Relaxed crystal structures

InGeTe (R-3m), relaxed in vdW-DF3-opt2:
{"group": "R-3m", "cell": {"a": 4.221, "c": 36.669}, "sites": [["In", "6c", 0, 0, 0.2493], ["Ge", "6c", 0, 0, 0.1772], ["Te", "6c", 0, 0, 0.3776]]}

InGeS (R-3m), relaxed in vdW-DF3-opt2:
{"group": "R-3m", "cell": {"a": 3.966, "c": 33.869}, "sites": [["In", "6c", 0, 0, 0.2573], ["Ge", "6c", 0, 0, 0.1794], ["S", "6c", 0, 0, 0.3761]]}

GaGeSe (R-3m), relaxed in vdW-DF3-opt2:
{"group": "R-3m", "cell": {"a": 3.907, "c": 33.41}, "sites": [["Ga", "6c", 0, 0, 0.253], ["Ge", "6c", 0, 0, 0.1797], ["Se", "6c", 0, 0, 0.3802]]}

InGeSe (R-3m), relaxed in vdW-DF3-opt2:
{"group": "R-3m", "cell": {"a": 4.052, "c": 35.031}, "sites": [["In", "6c", 0, 0, 0.2539], ["Ge", "6c", 0, 0, 0.1785], ["Se", "6c", 0, 0, 0.3764]]}

GaGeS (R-3m), relaxed in vdW-DF3-opt2:
{"group": "R-3m", "cell": {"a": 3.801, "c": 32.419}, "sites": [["Ga", "6c", 0, 0, 0.2562], ["Ge", "6c", 0, 0, 0.1808], ["S", "6c", 0, 0, 0.3801]]}

TlGeS (R-3m), relaxed in vdW-DF3-opt2:
{"group": "R-3m", "cell": {"a": 4.036, "c": 34.122}, "sites": [["Tl", "6c", 0, 0, 0.2576], ["Ge", "6c", 0, 0, 0.1786], ["S", "6c", 0, 0, 0.3738]]}
